Relaxed point defects in IrSi (Pnma)

Each is one defect in a periodic cell, named by the atoms that it adds and removes. Nearby atoms may have rearranged, and its site needn't be the most stable one. Unless it was free, the lattice is the bulk crystal's, which may come from another functional.

Cu in place of one Ir atom (CuIr31Si32), relaxed in r2SCAN:
64
Lattice="5.5415 -6.5006 6.2722 -5.5415 -6.5006 6.2722 -5.5415 -6.5006 -6.2722" pbc="T T T"
Si -4.539 -8.979 -2.742
Si -4.465 -5.688 -2.666
Ir -2.756 -7.368 -1.881
Ir -2.756 -4.008 -1.881
Ir -8.32 -10.575 -1.845
Ir -2.786 -10.586 -1.826
Ir -5.554 -10.607 -1.253
Ir -5.537 -7.337 -1.348
Si -1.732 -5.688 -0.475
Si -7.329 -12.189 -0.367
Si -1.794 -12.189 -0.358
Si -1.762 -8.965 -0.386
Si -7.306 -8.943 -0.392
Si -1.762 -2.411 -0.386
Si -3.761 -7.294 0.344
Si -3.789 -10.55 0.443
Cu 0.019 -12.189 1.239
Ir -5.552 -12.189 1.332
Ir -0.004 -8.911 1.296
Ir -5.538 -8.81 1.279
Ir 0.005 -5.688 1.257
Ir -0.004 -2.465 1.296
Ir -8.399 -12.189 1.837
Ir -2.778 -8.886 1.841
Ir -2.764 -5.688 1.814
Ir -2.688 -12.189 1.898
Si -6.515 -13.875 2.713
Si -1.038 -13.858 2.721
Si -6.515 -10.502 2.713
Si -1.038 -10.519 2.721
Si -1.009 -7.288 2.75
Si -1.009 -4.088 2.75
Si -4.534 -15.505 3.53
Si -4.534 -8.872 3.53
Si 1.003 -8.898 3.53
Si -4.507 -5.688 3.516
Si 1.006 -5.688 3.521
Si -4.568 -12.189 3.584
Ir -2.775 -13.842 4.418
Ir -2.775 -10.535 4.418
Ir -2.778 -7.302 4.427
Ir 2.756 -7.291 4.446
Ir 0.005 -10.54 4.924
Ir -5.552 -17.146 5.05
Ir -5.537 -13.909 4.97
Ir -5.537 -10.468 4.97
Ir -0.012 -7.27 5.019
Ir -5.552 -7.232 5.05
Si -1.768 -12.189 5.834
Si -1.764 -8.934 5.88
Si -3.778 -13.801 6.641
Si -3.778 -10.577 6.641
Si 1.781 -10.583 6.617
Si -3.765 -17.018 6.696
Si -3.765 -7.359 6.696
Si 1.753 -7.326 6.715
Ir 0.006 -12.189 7.533
Ir 0.003 -9.066 7.551
Ir -2.766 -15.373 8.125
Ir -2.77 -12.189 8.113
Ir -2.766 -9.004 8.125
Ir 2.764 -8.991 8.113
Si -1.027 -13.766 9.047
Si -1.027 -10.611 9.047

Cu in place of one Si atom (CuIr32Si31), relaxed in r2SCAN:
64
Lattice="5.5415 -6.5006 6.2722 -5.5415 -6.5006 6.2722 -5.5415 -6.5006 -6.2722" pbc="T T T"
Si -4.535 -8.847 -2.757
Cu -4.521 -5.688 -2.73
Ir -8.321 -10.476 -1.908
Ir -2.776 -10.478 -1.917
Ir -2.804 -7.429 -1.75
Ir -2.804 -3.947 -1.75
Ir -5.545 -10.498 -1.351
Ir -5.599 -7.39 -1.13
Si -1.713 -12.189 -0.556
Si -7.28 -12.189 -0.522
Si -7.313 -8.941 -0.374
Si -1.876 -5.688 -0.378
Si -1.736 -8.959 -0.346
Si -1.736 -2.417 -0.346
Si -3.76 -10.622 0.298
Si -3.784 -7.387 0.514
Ir 0.029 -12.189 1.113
Ir -5.48 -12.189 1.244
Ir -5.518 -9.161 1.293
Ir 0.022 -9.129 1.306
Ir -0.059 -5.688 1.314
Ir 0.022 -2.247 1.306
Ir -8.248 -12.189 1.747
Ir -2.712 -12.189 1.806
Ir -2.733 -9.138 1.862
Ir -2.823 -5.688 1.869
Si -1.004 -7.388 2.668
Si -1.004 -3.988 2.668
Si -6.606 -13.725 2.82
Si -0.946 -13.672 2.845
Si -6.606 -10.652 2.82
Si -0.946 -10.705 2.845
Si -4.52 -15.326 3.507
Si -4.48 -12.189 3.52
Si -4.52 -9.051 3.507
Si 1.006 -9.029 3.515
Si 0.967 -5.688 3.524
Si -4.589 -5.688 3.583
Ir -2.78 -7.4 4.365
Ir 2.766 -7.399 4.356
Ir -2.784 -13.767 4.465
Ir -2.784 -10.611 4.465
Ir -5.543 -16.92 4.916
Ir -5.543 -7.457 4.916
Ir -0.003 -7.379 4.922
Ir -5.564 -13.74 5.034
Ir -5.564 -10.637 5.034
Ir -0.058 -10.487 5.143
Si -1.743 -12.189 5.944
Si -1.771 -8.936 5.898
Si -3.786 -17.108 6.565
Si -3.786 -7.269 6.565
Si 1.782 -7.255 6.571
Si -3.788 -13.854 6.749
Si -3.788 -10.523 6.749
Si 1.758 -10.489 6.786
Ir -0.038 -12.189 7.633
Ir 0.023 -8.715 7.566
Ir -2.754 -15.62 8.121
Ir -2.808 -12.189 8.131
Ir -2.754 -8.757 8.121
Ir 2.808 -8.739 8.134
Si -0.987 -13.913 8.941
Si -0.987 -10.464 8.941
